Relaxed structures from a DFT study of interstitial H in amorphous In-Ga-Zn oxide (In:Ga:Zn = 10:1:1)

They can include metastable forms and reference structures, such as a clean host or a free molecule. Learned potentials proposed many of the starting structures, and made any amorphous part.

A periodic cell (Ga6HIn60O105Zn6, charge +1), relaxed in HSE06:
178
Lattice="13.3636 0 0 0 13.3636 0 0 0 13.3636" pbc="T T T"
O 0.423 1.88 0.026
In 4.28 3.352 0.111
In 6.34 10.017 0.125
O 3.394 8.159 0.235
In 10.688 3.544 0.323
O 0.916 6.12 0.544
In 8.105 6.43 0.622
O 2.286 13.085 0.786
O 4.285 5.542 0.897
O 1.442 9.953 0.904
O 11.13 1.564 0.958
O 12.517 4.175 1.065
O 6.688 8.184 1.239
O 4.55 10.665 1.2
Zn 8.306 12.606 1.196
O 2.602 3.082 1.309
In 7.707 3.27 1.299
O 10 9.758 1.463
In 2.669 6.75 1.569
In 12.974 9.392 1.608
O 7.357 11.018 1.728
O 4.703 0.066 1.847
O 7.925 1.155 1.829
O 5.676 2.873 1.751
In 12.949 2.222 1.983
O 7.141 5.152 1.979
O 10.105 12.718 2.057
O 12.279 7.629 2.246
In 2.75 1.189 2.254
O 9.631 3.336 2.315
In 2.868 10.023 2.368
Zn 5.179 4.683 2.56
In 13.043 5.714 2.554
In 8.232 9.175 2.557
O 8.82 7.12 2.655
Zn 5.496 7.899 2.793
In 6.13 1.056 2.895
In 9.884 1.262 2.869
O 12.548 10.944 2.883
In 5.556 11.327 2.921
O 3.628 8.138 2.997
In 10.524 11.024 3.114
O 0.853 1.118 3.2
O 1.617 6.331 3.303
Zn 10.681 7.486 3.318
O 0.443 3.841 3.401
O 11.659 2.161 3.803
O 11.363 5.735 3.849
O 5.597 6.202 3.821
O 1.453 9.378 3.838
O 6.435 9.411 3.794
O 3.603 11.392 3.779
In 7.682 5.936 3.933
O 4.048 3.804 4.034
O 9.858 9.144 4.097
O 6.604 12.607 4.055
In 10.508 3.948 4.23
O 3.458 1.054 4.285
In 2.188 4.579 4.296
In 0.222 10.757 4.621
O 6.122 1.708 4.83
O 8.492 4.274 4.758
O 9.17 1.201 4.904
In 0.175 2.271 4.867
In 2.518 7.909 4.894
Ga 3.036 12.73 4.889
O 10.223 11.594 5.087
Ga 4.478 2.485 5.267
O 1.27 12.327 5.431
O 3.064 5.999 5.686
In 7.638 2.726 5.834
In 5.153 5.764 5.846
In 6.234 9.052 5.823
O 6.907 7.028 5.948
Ga 9.606 13.074 5.919
O 12.38 9.836 5.962
In 6.221 12.768 6.04
O 1.315 3.724 6.05
In 10.252 9.661 6.112
O 11.219 3.776 6.229
O 0.906 7.435 6.249
O 4.097 8.865 6.181
O 5.767 3.788 6.283
O 4.056 12.518 6.417
O 13.341 1.39 6.762
O 3.636 2.26 6.934
Ga 12.831 8.302 6.881
O 8.252 9.126 6.889
O 8.136 12.558 6.918
O 11.098 7.59 6.989
O 6.043 10.774 7.011
In 11.186 2.006 7.232
O 10.748 0.032 7.349
In 1.591 5.704 7.31
In 11.124 5.521 7.432
In 0.692 12.701 7.375
O 6.16 0.876 7.547
O 8.794 2.341 7.508
In 3.887 10.584 7.493
O 8.928 5.426 7.591
In 1.602 2.534 7.821
In 8.04 7.219 7.83
O 4.89 5.78 7.889
In 8.052 10.829 8.149
O 1.843 10.861 8.13
In 4.207 0.512 8.175
In 4.7 3.712 8.203
O 13.107 5.168 8.173
O 10.291 10.393 8.155
O 2.091 0.45 8.483
O 13.011 8.798 8.637
In 7.941 0.745 8.713
O 2.595 4.291 8.688
O 2.321 6.99 8.885
In 8.672 3.894 9.002
In 4.466 7.366 9.059
O 12.976 12.551 9.112
O 11.668 2.284 9.2
O 4.139 12.05 9.241
O 3.861 9.319 9.312
In 10.959 12.145 9.275
O 6.468 3.669 9.404
O 10.695 4.907 9.448
O 6.596 7.242 9.402
In 1.545 8.915 9.399
In 11.12 8.899 9.485
O 8.926 12.381 9.521
O 4.198 2.087 9.652
O 9.208 7.897 9.707
O 0.827 2.542 9.87
O 7.008 10.418 9.896
In 12.608 4.108 9.968
In 2.109 12.017 10.025
Zn 13.101 0.889 10.126
O 8.833 2.129 10.177
O 6.723 0.276 10.381
In 2.324 5.514 10.505
In 5.024 10.734 10.616
Ga 10.551 2.006 10.684
In 6.297 5.213 10.813
O 8.425 4.945 10.893
O 4.342 6.164 10.899
In 10.034 6.293 10.908
O 11.772 7.366 10.86
In 7.431 8.488 10.894
O 1.048 10.407 10.901
In 2.578 1.984 10.988
In 5.853 1.958 11.003
O 11.034 10.468 10.95
O 11.306 0.357 11.066
O 1.419 0.222 11.283
O 1.675 7.829 11.344
In 7.854 12.027 11.31
O 0.405 5.157 11.395
O 11.281 3.35 11.702
H 8.553 4.502 11.822
O 5.494 8.992 11.81
Zn 12.76 10.724 11.843
O 3.351 11.295 11.829
O 2.722 3.865 11.946
O 5.944 3.624 12.221
In 13.293 7.146 12.239
O 6.848 6.665 12.257
O 8.252 9.854 12.281
O 4.199 1.33 12.352
O 5.997 11.796 12.357
In 2.348 9.549 12.45
In 4.905 7.114 12.783
O 9.63 7.216 12.785
In 10.216 9.249 12.812
O 9.035 12.783 12.797
O 12.377 9.057 12.991
Ga 0.87 0.1 13.084
O 12.813 12.263 13.092
O 8.822 4.338 13.25
In 10.989 13.214 13.167
In 1.022 3.987 13.261
In 4.21 12.671 13.295

A periodic cell (Ga6HIn60O105Zn6, charge +1), relaxed in r2SCAN:
178
Lattice="13.3636 0 0 0 13.3636 0 0 0 13.3636" pbc="T T T"
O 0.451 1.86 0.02
In 6.349 10.025 0.103
In 4.238 3.345 0.219
O 3.419 8.155 0.235
In 10.652 3.647 0.339
O 0.909 6.139 0.567
In 8.148 6.438 0.629
O 2.251 13.036 0.846
O 11.108 1.617 0.928
O 4.293 5.522 0.905
O 1.424 9.92 0.894
In 7.618 3.308 1.102
O 12.515 4.194 1.105
O 6.68 8.189 1.233
O 4.547 10.667 1.192
Zn 8.271 12.629 1.194
O 2.539 3.107 1.399
O 10.033 9.773 1.423
In 2.678 6.75 1.579
In 12.922 9.392 1.562
O 7.366 11.018 1.711
O 7.895 1.185 1.76
O 5.637 2.876 1.845
O 4.679 0.066 1.893
In 12.932 2.226 1.976
O 7.118 5.162 1.956
O 10.089 12.758 2.044
In 2.718 1.175 2.294
O 9.574 3.401 2.261
O 12.26 7.625 2.251
In 2.848 10.018 2.366
In 8.246 9.178 2.549
Zn 5.196 4.692 2.602
In 13.057 5.729 2.594
O 8.836 7.118 2.661
In 9.832 1.329 2.822
Zn 5.511 7.892 2.798
O 12.558 10.971 2.837
In 6.142 1.062 2.914
In 5.564 11.301 2.935
O 3.646 8.143 2.999
In 10.527 11.05 3.084
O 0.807 1.11 3.224
O 1.649 6.325 3.343
Zn 10.682 7.488 3.344
O 0.428 3.85 3.447
O 11.613 2.172 3.776
O 5.561 6.2 3.83
O 1.455 9.351 3.848
O 6.444 9.4 3.806
O 3.604 11.374 3.795
O 11.373 5.764 3.926
In 7.674 5.935 3.943
O 6.68 12.582 4.02
O 4.091 3.798 4.107
O 9.887 9.165 4.067
In 10.483 3.964 4.216
O 3.418 1.058 4.329
In 2.208 4.55 4.322
In 0.21 10.748 4.589
O 8.451 4.209 4.705
O 9.136 1.219 4.915
O 6.093 1.595 4.913
In 0.115 2.291 4.894
In 2.547 7.881 4.906
Ga 3.003 12.716 4.888
O 10.29 11.617 5.07
Ga 4.473 2.449 5.316
O 1.235 12.341 5.4
O 3.102 5.966 5.743
In 7.648 2.687 5.832
In 5.192 5.706 5.886
O 6.96 6.962 5.899
In 6.268 8.991 5.859
Ga 9.609 13.067 5.891
O 12.403 9.852 5.984
In 6.192 12.742 6.002
O 1.3 3.728 6.095
In 10.269 9.66 6.099
O 11.257 3.736 6.207
O 0.914 7.41 6.248
O 4.116 8.798 6.227
O 5.801 3.715 6.349
O 4.029 12.495 6.411
O 13.31 1.375 6.783
O 8.292 9.111 6.806
Ga 12.86 8.307 6.888
O 8.129 12.524 6.879
O 3.619 2.257 6.976
O 11.118 7.62 7.041
O 6.036 10.763 6.998
In 11.196 1.995 7.264
O 8.992 5.409 7.346
In 1.597 5.681 7.326
O 10.709 0.029 7.358
In 11.13 5.515 7.406
In 0.647 12.657 7.357
In 3.892 10.555 7.499
O 6.103 0.778 7.609
O 8.752 2.319 7.618
In 1.577 2.527 7.86
In 8.075 7.162 7.855
O 5.099 5.721 7.973
O 10.292 10.388 8.143
In 8.035 10.745 8.132
O 1.831 10.866 8.098
In 4.116 0.485 8.152
O 13.09 5.184 8.192
In 4.707 3.678 8.29
O 2.019 0.429 8.488
In 7.917 0.626 8.591
O 13.045 8.794 8.648
O 2.615 4.282 8.732
In 8.599 3.989 8.92
O 2.391 6.97 8.861
In 4.522 7.377 9.014
O 6.51 7.989 8.958
O 12.973 12.527 9.139
O 11.657 2.279 9.238
O 4.129 12.064 9.264
In 10.961 12.107 9.269
In 1.583 8.89 9.389
O 3.786 9.333 9.355
O 10.611 4.843 9.457
In 11.132 8.838 9.456
O 8.943 12.395 9.502
O 6.401 3.444 9.579
O 4.095 1.996 9.704
O 9.201 7.996 9.685
O 0.792 2.546 9.902
O 6.992 10.591 9.923
In 12.595 4.166 9.992
In 2.079 12 10.023
Zn 13.101 0.868 10.133
O 8.06 5.616 10.068
O 8.938 2.413 10.487
In 2.394 5.556 10.55
O 7.152 0.589 10.587
In 4.991 10.721 10.626
H 8.274 1.707 10.752
Ga 10.693 2.062 10.811
O 11.721 7.235 10.803
In 7.405 8.513 10.794
O 4.471 6.119 10.887
In 9.878 6.235 10.921
O 1.034 10.368 10.899
O 11.03 10.455 10.931
O 11.323 0.364 11.126
In 5.697 1.884 11.074
In 2.491 1.985 11.068
In 6.383 5 11.052
O 1.378 0.184 11.307
O 1.69 7.759 11.331
In 7.896 12.002 11.325
O 0.456 5.152 11.407
O 11.447 3.422 11.768
O 5.501 8.985 11.789
Zn 12.754 10.72 11.82
O 3.322 11.287 11.851
O 2.769 3.875 12
In 13.25 7.119 12.209
O 8.229 9.86 12.25
O 6.89 6.672 12.251
O 5.983 11.849 12.34
O 4.124 1.311 12.432
In 2.336 9.509 12.441
O 6.071 3.464 12.474
In 4.948 7.112 12.795
O 9.656 7.235 12.775
In 10.206 9.269 12.754
O 9.048 12.771 12.816
O 12.378 9.027 12.931
Ga 0.854 0.057 13.116
O 8.832 4.471 13.138
O 12.808 12.205 13.129
In 10.995 13.198 13.232
In 0.997 4.01 13.274
In 4.181 12.621 13.353

A periodic cell (Ga6HIn60O105Zn6, charge +1), relaxed in HSE06:
178
Lattice="13.3636 0 0 0 13.3636 0 0 0 13.3636" pbc="T T T"
O 0.434 1.869 0.02
In 6.362 10.027 0.106
In 4.25 3.331 0.201
O 3.408 8.143 0.225
In 10.662 3.633 0.347
O 0.911 6.124 0.548
In 8.132 6.426 0.634
O 2.259 13.052 0.812
O 11.108 1.613 0.935
O 4.282 5.52 0.904
O 1.435 9.906 0.914
O 12.522 4.184 1.102
In 7.659 3.303 1.194
O 6.694 8.202 1.245
O 4.558 10.666 1.194
Zn 8.296 12.623 1.204
O 2.557 3.071 1.354
O 10.01 9.77 1.436
In 2.672 6.74 1.568
In 12.937 9.375 1.569
O 7.365 11.018 1.72
O 7.902 1.175 1.802
O 5.661 2.878 1.826
O 4.675 0.091 1.863
In 12.93 2.227 1.975
O 7.125 5.164 1.982
O 10.103 12.753 2.066
In 2.722 1.166 2.277
O 9.596 3.369 2.3
O 12.28 7.618 2.261
In 2.864 10.004 2.372
Zn 5.185 4.688 2.597
In 13.057 5.714 2.588
In 8.243 9.172 2.555
O 8.824 7.119 2.676
In 9.849 1.31 2.847
Zn 5.51 7.886 2.802
In 6.129 1.057 2.908
O 12.554 10.926 2.858
In 5.569 11.285 2.931
O 3.639 8.128 2.991
In 10.531 11.041 3.092
O 0.814 1.111 3.198
O 1.643 6.317 3.323
Zn 10.683 7.48 3.332
O 0.445 3.842 3.439
O 11.632 2.171 3.793
O 5.572 6.191 3.845
O 6.444 9.4 3.811
O 3.608 11.383 3.766
O 11.372 5.739 3.888
O 1.483 9.364 3.87
In 7.673 5.936 3.952
O 6.614 12.589 4.037
O 4.053 3.785 4.081
O 9.886 9.168 4.074
In 10.491 3.955 4.234
O 3.413 1.04 4.317
In 2.198 4.567 4.332
In 0.213 10.728 4.6
O 8.466 4.235 4.729
O 9.133 1.218 4.914
O 6.096 1.637 4.883
In 0.153 2.271 4.868
In 2.547 7.886 4.909
Ga 3.008 12.701 4.882
O 10.278 11.619 5.074
Ga 4.465 2.454 5.295
O 1.241 12.313 5.41
O 3.093 5.977 5.735
In 7.638 2.706 5.819
In 5.185 5.728 5.892
O 6.941 6.987 5.915
In 6.257 9.001 5.854
Ga 9.597 13.073 5.89
O 12.402 9.845 5.988
In 6.18 12.71 6.017
O 1.302 3.72 6.086
In 10.271 9.665 6.099
O 11.209 3.748 6.238
O 4.109 8.825 6.205
O 5.782 3.738 6.33
O 0.928 7.426 6.268
O 4.019 12.471 6.412
O 13.325 1.373 6.757
O 8.291 9.126 6.816
Ga 12.857 8.304 6.899
O 8.121 12.512 6.875
O 3.627 2.25 6.963
O 11.127 7.607 7.018
O 6.03 10.748 7.009
In 11.245 1.999 7.256
In 1.599 5.695 7.334
O 10.666 0.072 7.364
O 8.983 5.447 7.395
In 11.122 5.522 7.426
In 0.678 12.649 7.364
In 3.885 10.544 7.508
O 6.091 0.737 7.6
O 8.683 2.343 7.619
In 1.592 2.526 7.841
In 8.075 7.2 7.85
O 5.04 5.733 7.96
In 4.114 0.475 8.143
O 10.291 10.388 8.145
In 8.038 10.754 8.135
O 1.839 10.871 8.126
O 13.094 5.188 8.181
In 4.705 3.684 8.265
O 2.027 0.43 8.478
In 7.911 0.63 8.571
O 2.615 4.281 8.71
O 13.04 8.785 8.66
In 8.594 4.003 8.924
O 2.378 6.966 8.892
In 4.515 7.368 9.044
O 6.516 7.927 9.015
O 12.937 12.551 9.093
O 11.668 2.303 9.228
O 4.135 12.058 9.272
In 10.946 12.113 9.252
In 1.572 8.89 9.415
O 3.79 9.322 9.35
O 10.633 4.859 9.46
In 11.134 8.859 9.479
O 8.935 12.402 9.495
O 6.378 3.48 9.56
O 4.1 1.992 9.677
O 9.21 7.995 9.687
O 0.807 2.546 9.876
O 7.003 10.586 9.924
In 12.609 4.172 9.979
In 2.108 11.994 10.04
Zn 13.104 0.87 10.114
O 8.094 5.567 10.148
O 8.944 2.425 10.471
In 2.397 5.518 10.532
O 7.159 0.61 10.567
In 5.003 10.709 10.625
H 8.284 1.722 10.726
Ga 10.698 2.091 10.795
O 11.717 7.264 10.836
In 7.419 8.515 10.811
O 4.452 6.117 10.892
In 9.896 6.251 10.914
O 1.039 10.392 10.908
O 11.033 10.461 10.931
In 5.698 1.897 11.042
In 2.505 1.977 11.038
O 11.319 0.396 11.118
In 6.372 5.005 11.054
O 1.386 0.19 11.289
O 1.675 7.801 11.346
In 7.892 12.019 11.319
O 0.468 5.159 11.387
O 11.437 3.442 11.767
O 5.518 8.987 11.798
Zn 12.748 10.724 11.832
O 3.341 11.27 11.852
O 2.754 3.854 11.983
In 13.263 7.12 12.204
O 6.861 6.658 12.277
O 8.238 9.855 12.25
O 5.992 11.84 12.332
O 4.135 1.295 12.389
O 6.023 3.467 12.425
In 2.331 9.522 12.456
In 4.929 7.112 12.784
O 9.627 7.228 12.774
In 10.2 9.252 12.78
O 9.061 12.746 12.815
O 12.367 9.033 12.953
Ga 0.855 0.076 13.1
O 12.801 12.239 13.114
O 8.832 4.438 13.215
In 10.994 13.223 13.208
In 1.004 3.998 13.266
In 4.189 12.627 13.339

A periodic cell (Ga6HIn60O105Zn6, charge +1), relaxed in r2SCAN:
178
Lattice="13.3636 0 0 0 13.3636 0 0 0 13.3636" pbc="T T T"
O 0.42 1.886 -0.001
In 4.29 3.373 0.155
O 3.421 8.143 0.223
In 6.362 9.996 0.163
In 10.597 3.562 0.3
O 0.901 6.115 0.542
In 8.057 6.365 0.601
O 2.297 13.108 0.795
O 4.326 5.512 0.883
O 1.451 9.952 0.87
O 11.108 1.572 0.95
O 12.469 4.181 1.028
O 4.569 10.647 1.243
Zn 8.296 12.579 1.231
O 2.569 3.119 1.337
O 6.674 8.141 1.274
In 7.758 3.271 1.538
In 2.683 6.704 1.512
O 10.016 9.701 1.474
In 12.999 9.363 1.629
O 5.684 2.848 1.756
O 7.384 10.979 1.78
O 4.67 0.043 1.896
O 7.954 1.124 1.919
In 12.926 2.228 1.963
O 10.129 12.682 2.032
O 7.094 5.169 2.066
In 2.742 1.208 2.28
O 9.707 3.342 2.347
O 12.271 7.609 2.287
In 2.868 10.012 2.35
In 12.99 5.672 2.534
Zn 5.181 4.678 2.607
In 8.24 9.111 2.577
O 8.84 7.069 2.68
Zn 5.481 7.856 2.823
In 6.124 1.004 2.921
In 9.921 1.215 2.898
O 12.549 10.966 2.854
O 3.598 8.104 3.004
In 5.574 11.247 2.994
In 10.517 10.983 3.109
O 0.834 1.099 3.189
O 1.611 6.249 3.256
O 0.393 3.813 3.389
Zn 10.677 7.456 3.364
O 11.656 2.111 3.816
O 1.367 9.338 3.754
O 11.371 5.728 3.933
O 5.541 6.193 3.874
O 6.421 9.35 3.857
O 3.609 11.284 3.872
O 4.034 3.702 3.963
In 7.678 5.961 4.027
O 9.864 9.114 4.127
O 6.654 12.56 4.064
O 3.453 1.014 4.304
In 10.503 3.922 4.275
In 2.186 4.477 4.254
In 0.214 10.782 4.6
O 8.437 4.173 4.68
In 2.294 7.722 4.708
O 9.183 1.185 4.935
O 6.107 1.627 4.875
In 0.145 2.229 4.881
Ga 3.046 12.692 4.912
O 10.235 11.587 5.083
Ga 4.471 2.455 5.267
O 1.267 12.34 5.42
O 3.057 5.966 5.666
In 7.619 2.69 5.864
In 5.168 5.805 5.913
O 7.008 6.973 5.939
In 6.345 9.034 5.922
Ga 9.644 13.061 5.946
O 1.311 3.692 6.035
O 12.414 9.87 5.991
In 10.273 9.668 6.135
In 6.253 12.805 6.051
O 11.305 3.73 6.22
O 5.728 3.774 6.24
O 0.808 7.359 6.164
O 4.074 12.504 6.438
O 4.377 8.626 6.706
O 13.338 1.361 6.792
O 3.604 2.224 6.919
Ga 12.828 8.313 6.89
O 8.29 9.131 6.923
O 11.083 7.627 7.017
O 6.097 10.834 7.03
O 8.168 12.599 6.961
In 11.186 1.975 7.257
In 1.574 5.667 7.273
O 9.001 5.394 7.399
In 11.162 5.517 7.389
In 0.665 12.669 7.384
O 10.823 13.337 7.36
O 8.846 2.322 7.51
O 6.168 0.935 7.561
In 3.958 10.612 7.592
In 1.579 2.508 7.842
In 8.166 7.188 7.872
O 5.008 5.716 7.988
O 1.853 10.861 8.102
In 4.202 0.506 8.18
In 4.659 3.652 8.179
O 13.118 5.157 8.164
O 10.316 10.408 8.177
In 8.085 10.847 8.19
O 2.079 0.43 8.488
O 13.019 8.779 8.648
In 7.952 0.745 8.737
O 2.585 4.292 8.672
In 4.433 7.552 8.719
O 2.323 7.03 8.768
In 8.722 3.907 8.95
O 11.658 2.249 9.236
O 6.54 7.466 9.249
O 13.029 12.531 9.191
O 4.149 12.075 9.276
In 10.996 12.131 9.335
O 6.403 3.56 9.384
O 10.716 4.894 9.412
In 1.557 8.934 9.395
In 11.121 8.873 9.5
O 3.774 9.392 9.466
O 8.961 12.399 9.564
O 4.15 2.061 9.664
O 9.208 7.947 9.714
O 0.817 2.546 9.902
O 7.006 10.477 9.935
In 12.6 4.106 9.973
In 2.085 12.032 10.032
Zn 13.094 0.897 10.171
O 8.795 2.15 10.207
O 6.695 0.25 10.384
O 8.258 5.284 10.376
In 6.25 5.45 10.406
In 2.353 5.607 10.47
Ga 10.517 2.004 10.717
In 5.026 10.777 10.684
O 4.343 6.261 10.804
In 5.891 2.011 10.914
In 9.962 6.21 10.946
O 11.716 7.319 10.874
In 7.426 8.514 10.88
O 1.05 10.395 10.921
In 2.576 2.018 11.035
O 11.054 10.46 10.976
O 11.305 0.363 11.109
O 1.437 0.241 11.309
O 1.677 7.774 11.314
In 7.862 12.036 11.342
O 0.429 5.146 11.38
O 11.232 3.397 11.695
O 5.5 9.027 11.845
Zn 12.773 10.706 11.877
O 3.338 11.345 11.872
O 2.789 3.918 11.961
O 6.054 3.762 12.163
O 6.863 6.676 12.178
In 13.268 7.125 12.225
O 8.271 9.846 12.311
O 4.292 1.44 12.385
In 2.381 9.527 12.42
O 6.015 11.819 12.431
H 6.985 3.926 12.46
In 4.922 7.097 12.71
O 9.66 7.134 12.845
In 10.23 9.183 12.82
O 9.002 12.832 12.836
O 12.396 9.025 13
Ga 0.87 0.095 13.097
O 12.828 12.244 13.114
In 1.011 3.994 13.233
In 10.984 13.183 13.206
O 8.647 4.271 13.282
In 4.233 12.697 13.324

A periodic cell (Ga6HIn60O105Zn6, charge +1), relaxed in HSE06:
178
Lattice="13.3636 0 0 0 13.3636 0 0 0 13.3636" pbc="T T T"
O 0.414 1.894 0.001
In 4.287 3.354 0.152
O 3.413 8.129 0.197
In 6.379 9.999 0.172
In 10.601 3.549 0.298
O 0.897 6.104 0.515
In 8.053 6.358 0.607
O 2.295 13.115 0.769
O 11.109 1.568 0.947
O 4.314 5.506 0.873
O 1.458 9.919 0.895
O 12.469 4.172 1.023
Zn 8.317 12.576 1.243
O 2.574 3.093 1.316
O 6.69 8.154 1.291
O 4.588 10.64 1.266
In 2.677 6.696 1.483
O 10.01 9.699 1.492
In 7.764 3.267 1.552
In 12.991 9.362 1.621
O 5.695 2.858 1.747
O 7.39 10.972 1.797
O 4.652 0.093 1.863
O 7.943 1.12 1.931
In 12.921 2.229 1.96
O 7.112 5.166 2.07
O 10.134 12.687 2.061
In 2.735 1.197 2.27
O 12.303 7.61 2.302
O 9.704 3.315 2.36
In 2.88 10.003 2.36
In 12.985 5.658 2.518
Zn 5.182 4.676 2.595
In 8.242 9.105 2.59
O 8.832 7.074 2.7
Zn 5.475 7.856 2.83
In 6.11 1.002 2.913
In 9.92 1.214 2.906
O 12.544 10.928 2.877
O 3.581 8.084 2.985
In 5.589 11.213 3.012
In 10.519 10.985 3.121
O 0.831 1.104 3.173
O 1.607 6.226 3.222
O 0.402 3.807 3.382
Zn 10.684 7.457 3.352
O 11.663 2.118 3.818
O 1.397 9.356 3.785
O 11.368 5.707 3.886
O 5.553 6.186 3.875
O 6.422 9.343 3.881
O 3.618 11.294 3.851
O 4.021 3.71 3.969
In 7.676 5.962 4.029
O 9.865 9.123 4.134
O 6.59 12.574 4.077
O 3.443 1.004 4.302
In 10.507 3.92 4.274
In 2.178 4.475 4.256
In 0.211 10.765 4.614
O 8.453 4.199 4.695
In 2.241 7.69 4.667
O 6.112 1.661 4.85
O 9.185 1.182 4.927
In 0.159 2.218 4.862
Ga 3.054 12.68 4.914
O 10.233 11.585 5.093
Ga 4.47 2.456 5.258
O 1.274 12.309 5.433
O 3.041 5.981 5.648
In 7.618 2.708 5.842
In 5.157 5.804 5.9
O 6.996 6.976 5.945
In 6.35 9.033 5.942
Ga 9.637 13.066 5.944
O 1.311 3.684 6.024
O 12.41 9.857 5.995
In 10.273 9.669 6.138
In 6.251 12.788 6.067
O 11.263 3.743 6.234
O 5.723 3.783 6.239
O 0.807 7.362 6.172
O 4.07 12.485 6.446
O 13.349 1.361 6.769
O 4.417 8.65 6.764
O 3.613 2.228 6.917
Ga 12.823 8.307 6.903
O 8.288 9.13 6.939
O 11.09 7.614 7.008
O 6.108 10.836 7.037
O 8.167 12.593 6.958
In 11.203 1.987 7.25
In 1.576 5.681 7.278
O 10.79 0.011 7.364
O 9 5.42 7.444
In 11.154 5.521 7.409
In 0.694 12.67 7.387
O 8.799 2.344 7.501
O 6.157 0.897 7.569
In 3.974 10.611 7.623
In 1.589 2.511 7.821
In 8.15 7.199 7.879
O 4.966 5.731 7.956
O 1.873 10.867 8.136
In 4.197 0.502 8.173
In 4.659 3.668 8.168
O 13.118 5.162 8.152
O 10.311 10.406 8.175
In 8.084 10.853 8.194
O 2.086 0.433 8.48
In 7.957 0.755 8.727
O 2.583 4.298 8.655
In 4.435 7.552 8.725
O 13.018 8.771 8.66
O 2.321 7.034 8.786
In 8.72 3.917 8.952
O 13.002 12.543 9.147
O 11.677 2.273 9.218
O 6.542 7.441 9.275
O 4.162 12.078 9.296
In 10.983 12.133 9.321
O 6.375 3.588 9.397
O 10.727 4.904 9.427
In 1.554 8.94 9.411
In 11.119 8.886 9.514
O 3.78 9.385 9.488
O 4.143 2.062 9.646
O 8.952 12.402 9.557
O 9.207 7.951 9.718
O 0.83 2.548 9.872
O 7.011 10.482 9.944
In 12.614 4.115 9.958
In 2.112 12.028 10.045
Zn 13.1 0.898 10.134
O 8.827 2.159 10.169
O 6.733 0.294 10.4
O 8.268 5.258 10.408
In 6.266 5.45 10.439
In 2.363 5.59 10.455
Ga 10.537 2.025 10.695
In 5.03 10.761 10.699
O 4.344 6.24 10.808
In 5.865 2.021 10.9
In 9.954 6.225 10.939
O 11.7 7.333 10.897
In 7.43 8.52 10.885
O 1.057 10.414 10.929
In 2.576 2.021 11.012
O 11.06 10.472 10.955
O 11.303 0.378 11.089
O 1.445 0.246 11.291
O 1.66 7.803 11.32
In 7.855 12.06 11.337
O 0.445 5.152 11.354
O 11.247 3.391 11.7
O 5.524 9.027 11.86
Zn 12.762 10.715 11.874
O 3.352 11.33 11.887
O 2.777 3.902 11.954
O 6.051 3.741 12.169
O 6.85 6.67 12.198
In 13.272 7.123 12.206
O 8.279 9.826 12.317
O 4.285 1.442 12.36
In 2.366 9.535 12.432
O 6.018 11.815 12.432
H 6.973 3.896 12.473
In 4.913 7.098 12.695
O 9.644 7.127 12.848
In 10.218 9.166 12.847
O 9.023 12.787 12.839
O 12.378 9.032 13.007
Ga 0.869 0.11 13.08
O 12.82 12.271 13.098
In 1.012 3.986 13.223
In 10.986 13.208 13.177
O 8.661 4.257 13.311
In 4.233 12.703 13.32
